Relaxed point defects in Mg2GeO4 (Fd-3m)

Each is one defect in a periodic cell, named by the atoms that it adds and removes. Nearby atoms may have rearranged, and its site needn't be the most stable one. Unless it was free, the lattice is the bulk crystal's, which may come from another functional.

O in place of one Mg atom (Ge12Mg23O49, charge -4), loosely relaxed in r2SCAN:
84
Lattice="8.2476 -4.1238 4.1238 8.2476 4.1238 -4.1238 4.1238 8.2476 4.1238" pbc="T T T"
O 8.918 4.516 -3.569
Mg 10.158 4.055 -2.228
O 6.184 2.074 -2.024
O 10.339 6.205 -2.038
O 8.321 4.194 -1.199
Ge 11.328 7.258 -1.039
Ge 7.117 3.038 -0.836
Mg 10.266 2.057 -0.014
O 12.313 2.067 -0.009
O 4.133 2.214 -0.05
Mg 12.336 4.134 0.02
O 14.311 4.206 0.005
Mg 6.216 6.182 -0.025
O 12.365 6.229 0.027
O 8.215 6.31 0.036
O 10.32 8.314 0
O 12.355 10.126 -0.018
Mg 10.404 10.412 0.049
O 3.055 0.076 0.095
O 8.209 1.918 0.055
O 6.045 4.149 0.092
O 10.41 4.061 0.057
Ge 4.911 0.933 0.925
Ge 9.202 5.084 0.857
Ge 13.332 1.016 1.025
Ge 13.397 9.224 1.014
Mg 16.422 1.704 1.747
O 8.202 0.046 1.934
O 8.345 8.267 1.908
O 6.081 1.997 1.991
Mg 8.176 2.028 2.032
O 14.413 2.035 2.04
O 8.193 4.067 1.994
Mg 14.485 4.098 2.016
O 10.266 6.123 1.99
Mg 12.344 6.155 2.033
O 14.423 6.191 2.048
Mg 10.323 8.221 2.003
O 16.498 8.24 2.026
Mg 12.351 -2.06 2.075
Mg 10.246 -0.029 2.093
O 12.299 0.006 2.086
O 10.285 2.047 2.057
Mg 6.128 4.096 2.071
O 12.403 4.111 2.078
O 4.124 4.191 2.075
O 16.481 4.211 2.102
O 6.234 6.206 2.073
O 12.362 8.191 2.078
O 14.432 10.249 2.056
O 4.153 -0.063 2.206
Mg 4.18 6.292 2.155
Ge 7.11 -0.887 3.019
Ge 7.446 7.147 2.997
Ge 11.345 3.067 3.091
Ge 15.48 7.213 3.085
Mg 16.546 4.151 4.049
Mg 10.082 -2.353 4.057
O 8.254 -1.445 4.131
O 10.346 0.081 4.099
O 8.205 2.031 4.078
Mg 6.133 2.057 4.076
O 12.407 2.069 4.125
Mg 8.276 4.04 4.095
O 6.221 4.069 4.108
O 10.297 4.086 4.112
O 14.469 4.132 4.058
O 8.337 6.002 4.074
Mg 10.312 6.122 4.065
O 12.348 6.193 4.056
O 16.504 6.203 4.144
O 10.224 8.188 4.06
Mg 12.326 8.208 4.092
O 14.419 8.231 4.122
O 18.397 8.248 4.106
Mg 12.302 0.038 4.166
Ge 9.275 1.017 5.147
Ge 13.398 5.138 5.084
O 12.342 4.118 5.995
O 10.278 6.209 6.14
O 14.414 6.165 6.148
O 10.308 2.097 6.181
Mg 8.225 6.18 6.153
Mg 10.386 4.171 6.264

O in place of one Mg atom (Ge12Mg23O49, charge +1, atomic moments summing to 0.9 μB), loosely relaxed in r2SCAN:
84
Lattice="8.2476 -4.1238 4.1238 8.2476 4.1238 -4.1238 4.1238 8.2476 4.1238" pbc="T T T"
O 8.032 4.139 -2.157
Mg 10.342 4.094 -2.17
O 10.298 6.147 -2.108
Ge 11.333 7.184 -1.057
Ge 7.049 2.952 -0.947
O 10.259 4.104 -0.093
O 8.236 6.147 -0.065
O 10.32 0.016 0.003
O 4.125 2.066 -0.02
O 8.239 2.052 -0.02
Mg 10.299 2.061 -0.018
O 12.373 2.067 -0.005
Mg 4.07 4.117 0.048
O 6.144 4.123 0
Mg 12.342 4.149 -0.022
O 14.393 4.157 0.001
Mg 6.192 6.207 0.021
O 12.374 6.176 -0.006
Mg 8.239 8.24 -0.001
O 10.281 8.188 -0.012
O 12.353 10.116 -0.01
Mg 10.349 10.192 -0.038
O 14.517 -0.024 0.211
O 15.953 0.003 0.526
Ge 5.137 1.012 1.023
Ge 9.265 5.132 1.002
Ge 13.434 9.199 1.061
Ge 13.302 1.168 1.187
O 8.241 0.039 2.018
O 6.186 2.061 2.04
O 10.32 2.059 2.038
Mg 16.53 2.165 2.018
O 8.237 4.098 2.044
O 12.377 4.109 2.031
O 6.21 6.149 2.043
O 10.313 6.144 2.042
O 8.264 8.219 2.026
Mg 10.296 8.178 2.042
O 10.268 10.245 2.02
O 6.186 -2.077 2.076
O 4.129 -0.031 2.069
Mg 10.286 -0.005 2.067
O 12.363 -0.008 2.094
Mg 8.253 2.067 2.066
O 14.468 2.114 2.09
O 4.122 4.132 2.071
Mg 6.178 4.12 2.084
Mg 14.442 4.175 2.063
O 16.497 4.17 2.08
Mg 12.372 6.169 2.056
O 14.441 6.208 2.056
Mg 4.189 6.264 2.108
O 12.357 8.207 2.087
O 16.58 8.252 2.112
O 14.428 10.301 2.065
Ge 7.179 -0.96 3.054
Ge 11.34 3.1 3.098
Ge 7.237 7.19 3.087
Ge 15.487 7.221 3.102
Mg 10.262 -2.158 4.053
O 8.257 -1.871 4.138
O 10.296 -0.018 4.121
O 12.383 2.046 4.111
Mg 6.19 2.059 4.114
O 8.256 2.067 4.113
O 6.237 4.084 4.135
Mg 8.274 4.111 4.127
O 10.304 4.127 4.117
O 14.458 4.133 4.098
O 8.278 6.147 4.125
Mg 10.315 6.173 4.111
O 12.364 6.192 4.095
O 16.55 6.206 4.133
O 6.259 8.221 4.113
O 10.311 8.239 4.105
Mg 12.379 8.215 4.114
Ge 13.403 5.155 5.137
Ge 9.3 1.054 5.158
Mg 10.409 4.134 6.149
O 12.377 4.129 6.119
O 10.35 2.085 6.196
Mg 16.464 6.148 6.173
Mg 8.26 6.171 6.166
O 14.443 6.208 6.156

O in place of one Mg atom (Ge12Mg23O49, charge -1, atomic moments summing to 0.9 μB), loosely relaxed in r2SCAN:
84
Lattice="8.2476 -4.1238 4.1238 8.2476 4.1238 -4.1238 4.1238 8.2476 4.1238" pbc="T T T"
Mg 10.234 4.061 -2.155
Mg 8.248 6.112 -2.12
O 10.312 6.154 -2.082
O 8.268 4.132 -1.879
Ge 11.339 7.196 -1.054
Ge 7.205 3.083 -0.988
O 10.341 0.005 0.015
O 14.084 0.055 0.007
O 8.239 2.018 0.035
O 4.118 2.063 -0.017
Mg 10.272 2.077 -0.006
O 12.314 2.123 0.012
O 6.143 4.116 0.032
O 10.326 4.113 -0.001
O 14.393 4.149 0.004
Mg 12.342 4.167 -0.021
Mg 6.208 6.189 0.033
O 8.245 6.196 -0.006
O 12.383 6.188 0.009
Mg 8.278 8.234 -0.011
O 10.306 8.209 0.005
O 12.399 10.097 -0.013
Mg 10.428 10.232 -0.007
Mg 4.097 4.104 0.054
Ge 5.131 1.019 1.024
Ge 9.276 5.147 1.011
Ge 13.442 9.209 1.049
Ge 13.226 1.205 1.205
O 8.24 0.026 2.03
O 8.291 8.238 2.032
O 10.31 10.316 2.041
O 4.118 -0.023 2.073
Mg 10.277 -0.01 2.085
O 12.32 0.006 2.12
O 6.18 2.048 2.066
Mg 8.243 2.056 2.063
O 10.319 2.058 2.064
O 14.438 2.1 2.097
O 4.135 4.115 2.058
Mg 6.183 4.112 2.075
O 8.25 4.098 2.053
O 12.394 4.12 2.063
O 16.509 4.123 2.08
Mg 14.473 4.152 2.058
O 6.23 6.156 2.054
O 10.324 6.169 2.059
Mg 12.381 6.181 2.061
O 14.454 6.189 2.061
Mg 4.206 6.261 2.15
Mg 10.324 8.233 2.059
O 12.382 8.203 2.1
O 16.543 8.247 2.055
Mg 8.259 10.292 2.061
O 14.463 10.263 2.083
Ge 7.208 -0.997 3.09
Ge 11.352 3.095 3.111
Ge 7.255 7.21 3.092
Ge 15.503 7.217 3.098
Mg 10.237 -2.161 4.075
O 8.26 -1.897 4.142
O 10.326 -0.011 4.122
O 8.265 2.047 4.12
O 12.394 2.039 4.111
Mg 6.197 2.052 4.121
O 6.248 4.064 4.129
Mg 8.267 4.109 4.121
O 10.294 4.133 4.103
O 14.495 4.131 4.08
O 8.29 6.146 4.12
Mg 10.32 6.186 4.119
O 12.38 6.214 4.087
O 16.548 6.181 4.128
O 6.296 8.235 4.118
O 10.307 8.234 4.117
Mg 12.378 8.239 4.122
O 19.574 8.187 4.101
Ge 13.442 5.168 5.101
Ge 9.305 1.016 5.167
O 12.389 4.102 5.978
Mg 10.417 4.116 6.127
O 10.346 2.071 6.196
Mg 8.256 6.178 6.173
O 10.307 6.169 6.197
O 14.459 6.204 6.154

O in place of one Mg atom (Ge12Mg23O49, charge -3, atomic moments summing to 0.9 μB), loosely relaxed in r2SCAN:
84
Lattice="8.2476 -4.1238 4.1238 8.2476 4.1238 -4.1238 4.1238 8.2476 4.1238" pbc="T T T"
Mg 10.1 4.067 -2.267
O 10.313 6.19 -2.054
O 6.156 2.026 -2.023
O 8.243 4.107 -1.552
Ge 11.319 7.234 -1.04
Ge 7.125 3.018 -0.885
O 4.115 2.124 -0.023
Mg 10.273 2.068 -0.018
O 12.317 2.083 -0.01
O 10.338 4.09 0.01
Mg 12.308 4.143 -0.007
O 14.303 4.213 -0.009
Mg 6.203 6.162 -0.024
O 8.236 6.224 -0.003
O 12.359 6.213 0.021
Mg 14.399 6.19 -0.012
O 10.32 8.286 0.005
O 12.383 10.191 0
O 2.704 -0.026 0.053
O 8.219 1.949 0.063
O 6.078 4.11 0.084
Mg 10.401 10.4 0.054
O 0.58 0.605 0.299
Ge 5.045 0.993 0.999
Ge 13.339 1.024 1.029
Ge 9.252 5.121 0.959
Ge 13.401 9.23 1.021
Mg 16.437 1.837 1.866
O 8.33 8.223 1.944
O 8.211 0.049 1.966
O 6.138 2.034 2.037
O 8.221 4.082 2.026
Mg 14.467 4.101 2.022
O 10.303 6.15 2.031
O 6.227 6.158 2.039
Mg 10.323 8.225 2.026
O 16.504 8.246 2.04
O 4.135 -0.029 2.134
Mg 10.273 -0.015 2.076
O 12.317 -0.01 2.091
Mg 8.223 2.043 2.054
O 10.3 2.052 2.06
O 14.402 2.052 2.054
Mg 6.15 4.107 2.078
O 12.385 4.118 2.069
O 4.123 4.154 2.075
O 16.489 4.167 2.106
Mg 12.37 6.163 2.051
O 14.434 6.187 2.057
Mg 4.174 6.269 2.141
O 12.367 8.2 2.082
Mg 8.229 10.285 2.065
O 14.427 10.273 2.056
Ge 7.108 -0.893 3.029
Ge 7.389 7.12 3.008
Ge 11.355 3.069 3.107
Ge 15.491 7.212 3.095
Mg 10.182 -2.2 4.063
O 10.342 0.025 4.109
O 8.226 2.025 4.102
O 12.399 2.036 4.122
O 6.224 4.077 4.117
Mg 8.285 4.05 4.123
O 10.301 4.091 4.118
O 14.474 4.116 4.069
Mg 16.538 4.122 4.07
O 8.343 6.028 4.081
Mg 10.329 6.13 4.099
O 12.367 6.202 4.074
O 16.508 6.18 4.141
O 10.25 8.208 4.095
Mg 12.353 8.219 4.105
O 14.433 8.243 4.122
O 18.403 8.243 4.118
O 8.211 -1.499 4.171
Mg 12.324 0.005 4.158
Ge 13.411 5.135 5.101
Ge 9.286 1.003 5.163
O 12.34 4.091 5.966
Mg 8.22 6.191 6.148
O 14.428 6.182 6.147
O 10.317 2.075 6.19
O 10.277 6.211 6.153
Mg 10.391 4.167 6.275

O in place of one Ge atom (Ge11Mg24O49, charge +2), loosely relaxed in r2SCAN:
84
Lattice="8.2476 -4.1238 4.1238 8.2476 4.1238 -4.1238 4.1238 8.2476 4.1238" pbc="T T T"
Mg 10.315 4.028 -2.054
O 8.281 4.151 -2.073
O 10.416 6.306 -1.756
Ge 7.245 3.067 -1.06
O 11.213 7.097 -0.897
O 12.096 6.291 -0.089
O 10.381 8.006 -0.068
O 2.076 0.046 0.034
O 6.18 0.008 0.034
Mg 8.247 -0.002 0.019
O 14.454 0.009 -0.003
O 8.255 2.046 -0.002
Mg 10.305 2.023 -0.013
O 12.349 2.045 -0.017
O 4.111 2.065 -0.003
Mg 12.353 4.045 -0.012
O 6.221 4.142 -0.045
O 10.309 4.109 -0.015
O 14.396 4.156 0.004
O 8.231 6.189 -0.009
O 12.366 10.313 -0.005
Ge 13.389 1.024 1.017
Ge 9.288 5.156 1.03
Ge 13.389 9.242 1.013
Ge 5.139 1.049 1.065
O 4.343 4.348 1.842
Mg 10.314 0 2.05
O 12.368 -0.026 2.043
O 10.31 2.054 2.04
Mg 14.409 4.137 2.048
O 12.35 4.167 2.018
O 6.224 6.233 2.043
O 14.397 6.181 2.029
O 8.279 8.26 2.037
O 10.326 10.278 2.018
O 6.181 -2.061 2.09
O 4.095 0.002 2.086
O 8.259 0.007 2.076
O 6.188 2.074 2.095
Mg 8.265 2.059 2.062
O 14.4 2.08 2.061
Mg 16.403 2.068 2.069
Mg 6.259 4.133 2.054
O 8.269 4.115 2.07
O 16.486 4.104 2.075
O 10.309 6.196 2.079
Mg 12.353 6.198 2.141
Mg 10.319 8.237 2.147
O 12.349 8.224 2.065
O 16.506 8.233 2.053
O 14.43 10.273 2.055
Mg 16.495 10.289 2.065
Ge 7.215 -1.016 3.11
Ge 11.311 3.12 3.066
Ge 7.245 7.247 3.12
Ge 15.464 7.198 3.078
Mg 10.32 -2.047 4.038
Mg 8.258 -4.104 4.123
O 10.328 -0.03 4.129
Mg 12.381 0.004 4.052
Mg 6.283 2.063 4.122
O 8.289 2.056 4.127
O 12.384 2.097 4.088
Mg 14.408 2.068 4.118
O 6.19 4.09 4.111
Mg 8.267 4.122 4.127
O 10.311 4.145 4.132
O 14.404 4.122 4.103
Mg 16.417 4.113 4.115
O 16.524 6.142 4.102
O 8.254 6.189 4.141
O 12.348 6.202 4.139
Mg 18.574 6.244 4.104
O 14.429 8.22 4.122
O 8.277 -2.042 4.166
Mg 10.304 6.198 4.161
Ge 9.306 1.009 5.174
Ge 13.39 5.166 5.154
O 10.331 2.054 6.208
Mg 12.384 2.136 6.179
Mg 10.313 4.132 6.187
O 12.369 4.144 6.21
O 14.455 6.188 6.165
Mg 16.509 6.187 6.161

O in place of one Ge atom (Ge11Mg24O49, charge -2), loosely relaxed in r2SCAN:
84
Lattice="8.2476 -4.1238 4.1238 8.2476 4.1238 -4.1238 4.1238 8.2476 4.1238" pbc="T T T"
Mg 4.134 2.072 -2.064
O 8.26 4.125 -2.091
Mg 10.295 4.088 -2.05
O 10.259 6.103 -2.014
Mg 8.23 6.18 -2.038
Ge 7.233 3.084 -1.054
O 10.905 6.753 -0.749
O 6.23 4.138 -0.057
O 2.055 0.038 0.038
O 6.17 0.008 0.008
O 10.287 0.006 0.008
O 8.255 2.039 -0.005
Mg 10.291 2.045 -0.014
O 12.353 2.049 -0.011
O 4.116 2.062 -0.026
Mg 4.134 4.139 0.043
O 10.29 4.074 -0.005
Mg 12.355 4.107 -0.006
O 14.432 4.11 -0.003
O 8.198 6.193 -0.009
Mg 10.317 10.254 -0.03
O 12.364 10.35 0.003
Mg 2.095 2.094 0.057
O 12.412 6.042 0.06
O 10.143 8.326 0.111
Ge 13.398 1.022 1.034
Ge 9.296 5.193 0.99
Ge 13.363 9.243 0.98
Ge 5.129 1.065 1.056
O 4.313 4.304 1.881
O 8.253 -0.003 2.044
O 10.286 2.056 2.043
Mg 6.159 4.146 2.04
O 8.256 4.139 2.045
O 12.363 4.129 2.048
Mg 12.335 6.189 2.019
O 14.416 6.19 2.048
Mg 10.289 8.248 2.045
O 10.305 10.314 2.048
O 14.415 10.281 2.047
O 10.302 -2.054 2.077
O 4.112 -0.03 2.057
Mg 10.304 0.001 2.068
O 12.354 0 2.071
O 6.229 2.051 2.053
Mg 8.246 2.077 2.055
O 14.426 2.075 2.055
Mg 14.418 4.137 2.051
O 16.464 4.114 2.058
Mg 4.124 6.141 2.056
O 10.292 6.188 2.096
O 6.221 6.253 2.069
O 12.357 8.238 2.074
O 8.232 8.29 2.091
O 16.495 8.265 2.053
Mg 16.481 10.303 2.056
Ge 7.228 -1.034 3.095
Ge 11.314 3.113 3.074
Ge 15.446 7.228 3.078
Ge 7.223 7.251 3.124
O 8.263 -2.068 4.138
O 10.29 -0.005 4.097
Mg 6.133 2.079 4.082
O 8.245 2.056 4.123
O 12.364 2.113 4.079
Mg 14.403 2.056 4.144
O 6.22 4.116 4.126
Mg 8.24 4.126 4.105
O 10.284 4.147 4.125
O 14.424 4.134 4.108
Mg 16.473 4.128 4.137
O 8.253 6.188 4.149
Mg 10.294 6.201 4.127
O 12.356 6.191 4.114
O 16.465 6.213 4.128
Mg 4.131 8.249 4.119
Mg 12.35 8.249 4.114
O 18.557 8.241 4.117
Ge 9.294 1.015 5.177
Ge 13.396 5.158 5.157
O 10.287 2.106 6.179
Mg 10.304 4.119 6.181
O 12.358 4.125 6.191
O 10.309 6.174 6.186

O in place of one Ge atom (Ge11Mg24O49, charge -4), loosely relaxed in r2SCAN:
84
Lattice="8.2476 -4.1238 4.1238 8.2476 4.1238 -4.1238 4.1238 8.2476 4.1238" pbc="T T T"
O 10.107 5.909 -2.312
O 8.215 4.064 -2.103
Mg 10.313 4.098 -2.107
Mg 8.285 6.18 -2.066
O 6.173 2.054 -2.042
Ge 7.226 3.084 -1.027
O 10.205 7.053 -0.412
O 6.169 4.102 -0.058
Mg 8.274 0.018 0.015
O 10.341 0.041 0.023
Mg 2.063 2.022 0.005
O 4.129 2.037 -0.046
O 8.282 2.046 -0.004
Mg 10.316 2.106 -0.023
O 12.378 2.071 -0.023
O 10.347 4.111 -0.046
O 14.501 4.087 -0.028
Mg 12.389 4.198 -0.026
O 8.008 6.153 -0.036
Mg 8.271 8.194 -0.01
Mg 10.33 10.281 0.016
O 12.365 10.326 0.009
O 6.202 0.029 0.082
Mg 4.109 4.084 0.082
O 12.644 6.012 0.201
O 10.195 8.393 0.333
Ge 9.478 5.475 0.771
Ge 13.404 1.03 1.021
Ge 13.391 9.228 0.982
Ge 5.125 1.102 1.105
O 4.333 4.269 1.914
O 8.29 0.021 2.028
O 6.279 2.08 2.049
O 10.312 2.052 2.027
O 14.424 2.077 2.033
Mg 8.292 2.165 2.021
Mg 6.212 4.162 2.018
O 8.351 4.233 1.974
Mg 14.425 4.153 2.021
O 6.192 6.218 2.032
Mg 12.399 6.214 2.019
O 14.444 10.281 2.04
O 4.152 -0.05 2.052
Mg 10.325 0.012 2.065
O 12.368 -0.006 2.06
O 12.385 4.107 2.085
O 16.463 4.143 2.05
Mg 4.131 6.105 2.076
O 14.507 6.205 2.118
O 8.249 8.25 2.075
O 12.406 8.273 2.128
O 16.538 8.274 2.055
Mg 8.267 10.292 2.063
O 10.359 6.247 2.166
Mg 10.313 8.278 2.209
Ge 7.24 -1.038 3.036
Ge 11.318 3.109 3.072
Ge 7.242 7.176 3.069
Ge 15.512 7.249 3.114
O 8.227 -2.107 4.033
Mg 8.297 4.162 4.029
O 10.298 -0.012 4.072
Mg 14.339 2.035 4.105
Mg 6.214 2.083 4.116
O 8.303 2.08 4.108
O 12.33 2.073 4.093
O 10.317 4.139 4.147
O 14.429 4.126 4.102
O 6.284 4.154 4.121
O 8.29 6.183 4.141
Mg 10.326 6.198 4.132
O 12.388 6.207 4.135
Mg 4.158 8.24 4.129
O 6.182 8.176 4.063
O 18.559 8.231 4.109
O 16.514 6.206 4.159
Ge 9.315 0.997 5.166
Ge 13.411 5.14 5.153
O 10.312 6.154 6.147
O 10.299 2.073 6.209
Mg 10.323 4.105 6.179
O 12.366 4.099 6.175
Mg 8.252 6.185 6.168
O 14.449 6.19 6.176

O in place of one Ge atom (Ge11Mg24O49, charge +1, atomic moments summing to 0.8 μB), loosely relaxed in r2SCAN:
84
Lattice="8.2476 -4.1238 4.1238 8.2476 4.1238 -4.1238 4.1238 8.2476 4.1238" pbc="T T T"
O 8.284 4.148 -2.077
Mg 10.311 4.05 -2.041
O 10.386 6.267 -1.783
Ge 7.238 3.084 -1.057
O 11.205 7.088 -0.897
O 12.108 6.253 -0.062
Mg 0.012 0.015 0.004
O 2.077 0.047 0.039
O 6.179 0.005 0.028
Mg 8.242 -0.001 0.013
O 8.25 2.046 -0.004
Mg 10.302 2.028 -0.007
O 12.352 2.048 -0.017
O 4.112 2.072 -0.002
O 6.211 4.134 -0.041
O 10.299 4.092 -0.004
Mg 12.339 4.067 -0.008
O 14.394 4.159 0
O 8.228 6.183 -0.003
O 10.334 8.053 -0.023
O 12.37 10.314 -0.011
Ge 13.401 1.027 1.015
Ge 9.284 5.157 1.026
Ge 13.39 9.248 1.01
Ge 5.14 1.052 1.058
O 4.345 4.345 1.841
O 12.367 -0.025 2.028
O 10.313 2.052 2.047
Mg 6.273 4.14 2.046
O 12.358 4.166 2.02
O 14.395 6.184 2.026
O 8.276 8.267 2.045
O 10.328 10.278 2.02
O 6.182 -2.06 2.089
O 4.1 0.001 2.083
O 8.257 0.006 2.072
Mg 10.312 0 2.054
O 6.187 2.077 2.09
Mg 8.262 2.059 2.062
O 14.414 2.082 2.051
Mg 16.43 2.066 2.086
O 8.275 4.11 2.075
Mg 14.414 4.134 2.051
O 16.489 4.11 2.069
O 6.212 6.229 2.053
O 10.299 6.186 2.09
Mg 12.34 6.195 2.118
Mg 10.312 8.227 2.122
O 12.353 8.227 2.064
O 16.505 8.237 2.055
O 14.428 10.277 2.058
Mg 16.491 10.293 2.063
Ge 7.217 -1.016 3.112
Ge 11.332 3.114 3.072
Ge 7.236 7.245 3.106
Ge 15.465 7.197 3.077
Mg 12.387 0.012 4.037
Mg 10.328 -2.043 4.066
O 10.332 -0.026 4.126
Mg 6.254 2.072 4.114
O 8.278 2.057 4.127
O 12.386 2.091 4.094
Mg 14.42 2.069 4.117
O 6.19 4.094 4.108
Mg 8.263 4.123 4.127
O 10.313 4.139 4.133
O 14.418 4.132 4.1
Mg 16.443 4.097 4.12
O 16.524 6.143 4.1
O 8.249 6.191 4.142
O 12.351 6.202 4.134
Mg 18.584 6.205 4.098
O 14.429 8.221 4.12
O 18.578 8.247 4.119
O 8.279 -2.041 4.168
Mg 10.301 6.194 4.155
Ge 9.308 1.013 5.17
Ge 13.4 5.167 5.15
O 10.335 2.058 6.202
Mg 12.39 2.149 6.172
Mg 10.311 4.126 6.188
O 12.369 4.158 6.21
O 14.455 6.192 6.172
Mg 16.512 6.184 6.165

O in place of one Ge atom (Ge11Mg24O49, charge -1, atomic moments summing to 0.9 μB), loosely relaxed in r2SCAN:
84
Lattice="8.2476 -4.1238 4.1238 8.2476 4.1238 -4.1238 4.1238 8.2476 4.1238" pbc="T T T"
Mg 8.244 4.123 -4.117
O 6.178 2.086 -2.058
O 8.261 4.144 -2.069
Mg 10.296 4.061 -2.05
O 10.324 6.173 -2
Ge 7.225 3.099 -1.031
O 11.015 6.869 -1.004
O 2.047 0.03 0.039
O 6.168 0.005 0.003
O 10.281 0.015 0.007
O 14.435 0.005 -0.004
O 4.103 2.071 -0.006
O 8.252 2.053 0.005
Mg 10.291 2.052 -0.006
O 12.35 2.053 -0.011
O 6.202 4.145 -0.018
O 10.293 4.098 -0.013
Mg 12.368 4.101 -0.002
O 14.445 4.091 0.005
O 8.215 6.189 -0.012
O 12.362 10.342 -0.003
O 12.471 6.022 0.061
O 10.132 8.38 0.104
Ge 13.389 1.027 1.032
Ge 9.282 5.174 1.013
Ge 13.363 9.242 0.993
Ge 5.134 1.05 1.051
O 4.275 4.275 1.905
O 8.255 -0.007 2.048
Mg 12.338 6.188 2.012
Mg 10.292 8.245 2.036
O 10.302 -2.053 2.061
O 4.097 -0.024 2.054
Mg 10.3 0.002 2.059
O 12.35 -0.002 2.068
O 6.216 2.057 2.054
Mg 8.247 2.061 2.064
O 10.293 2.052 2.054
O 14.416 2.069 2.069
Mg 16.445 2.061 2.082
Mg 6.19 4.125 2.061
O 8.25 4.122 2.06
O 12.363 4.113 2.062
Mg 14.414 4.138 2.055
O 16.47 4.101 2.06
O 6.19 6.218 2.071
O 10.292 6.186 2.083
O 14.422 6.185 2.057
O 12.351 8.237 2.073
O 8.216 8.276 2.092
O 16.493 8.264 2.055
Mg 8.255 10.312 2.056
O 14.412 10.28 2.052
Mg 16.481 10.3 2.056
Ge 7.232 -1.044 3.094
Ge 11.319 3.1 3.091
Ge 7.209 7.232 3.122
Ge 15.44 7.234 3.084
O 8.273 -2.074 4.148
Mg 10.324 -2.052 4.102
O 10.302 -0.019 4.117
Mg 12.372 0.008 4.12
Mg 6.165 2.055 4.101
O 8.247 2.051 4.125
O 12.365 2.082 4.113
Mg 14.411 2.066 4.145
O 6.205 4.111 4.117
Mg 8.241 4.117 4.121
O 10.289 4.139 4.131
O 14.423 4.124 4.112
Mg 16.471 4.139 4.135
O 8.245 6.18 4.143
Mg 10.296 6.197 4.12
O 12.354 6.192 4.108
O 16.46 6.221 4.134
Mg 18.547 6.17 4.108
Mg 12.348 8.249 4.111
Ge 13.389 5.16 5.145
Ge 9.288 1.016 5.179
O 10.299 2.097 6.18
Mg 12.357 2.061 6.193
Mg 10.3 4.125 6.183
O 12.36 4.132 6.196
O 10.307 6.175 6.185

O in place of one Ge atom (Ge11Mg24O49, charge -3, atomic moments summing to 0.9 μB), loosely relaxed in r2SCAN:
84
Lattice="8.2476 -4.1238 4.1238 8.2476 4.1238 -4.1238 4.1238 8.2476 4.1238" pbc="T T T"
O 10.108 5.99 -2.269
Mg 4.142 2.069 -2.05
O 8.225 4.071 -2.105
Mg 10.309 4.148 -2.083
Mg 8.269 6.176 -2.086
Ge 7.232 3.065 -1.05
O 10.696 7.16 -0.396
O 6.223 4.115 -0.057
O 6.185 0.02 0.037
Mg 8.255 0.01 -0.006
O 10.325 0.027 0.013
O 8.274 2.037 -0.005
Mg 2.068 2.056 0.023
O 4.134 2.056 -0.041
Mg 10.312 2.082 -0.022
O 12.375 2.07 -0.015
O 10.32 4.102 -0.018
O 14.485 4.085 -0.02
Mg 12.381 4.175 -0.018
Mg 6.161 6.152 -0.004
O 8.181 6.219 -0.017
Mg 10.338 10.306 -0.009
O 12.365 10.323 -0.003
Mg 4.125 4.111 0.065
O 12.613 6.002 0.198
O 10.136 8.361 0.177
Ge 9.353 5.262 0.94
Ge 13.412 1.037 1.029
Ge 13.391 9.242 0.987
Ge 5.126 1.087 1.081
O 4.334 4.299 1.888
O 8.274 0.007 2.019
Mg 8.267 2.097 2.042
O 10.297 2.055 2.033
Mg 6.177 4.137 2.04
Mg 14.421 4.142 2.024
O 8.307 4.17 2.013
O 6.237 6.219 2.03
Mg 12.387 6.193 2.028
O 14.434 10.294 2.045
O 4.137 -0.038 2.053
Mg 10.318 0.009 2.062
O 12.371 0.002 2.062
O 6.259 2.063 2.053
O 14.447 2.075 2.05
O 12.376 4.104 2.078
O 16.47 4.136 2.074
Mg 4.147 6.127 2.053
O 10.311 6.219 2.123
O 14.492 6.194 2.117
O 8.248 8.278 2.076
Mg 10.29 8.262 2.135
O 12.366 8.262 2.086
O 16.528 8.274 2.062
O 10.299 10.289 2.052
Ge 7.229 -1.041 3.04
Ge 11.326 3.095 3.078
Ge 7.243 7.208 3.086
Ge 15.502 7.241 3.11
O 8.227 -2.099 4.042
O 10.299 0.004 4.071
Mg 6.195 2.073 4.119
O 8.282 2.065 4.118
O 12.367 2.084 4.083
O 6.264 4.139 4.13
Mg 8.273 4.135 4.083
O 10.302 4.134 4.13
O 14.421 4.122 4.104
Mg 16.433 4.134 4.138
O 8.279 6.176 4.135
Mg 10.312 6.196 4.124
O 12.371 6.199 4.121
Mg 4.159 8.243 4.121
O 6.186 8.208 4.087
O 18.564 8.246 4.108
O 16.518 6.208 4.16
Ge 9.309 0.997 5.173
Ge 13.4 5.149 5.153
O 10.302 6.163 6.143
O 10.301 2.084 6.197
Mg 10.32 4.116 6.175
O 12.364 4.103 6.175
Mg 8.243 6.193 6.169
O 14.444 6.192 6.173
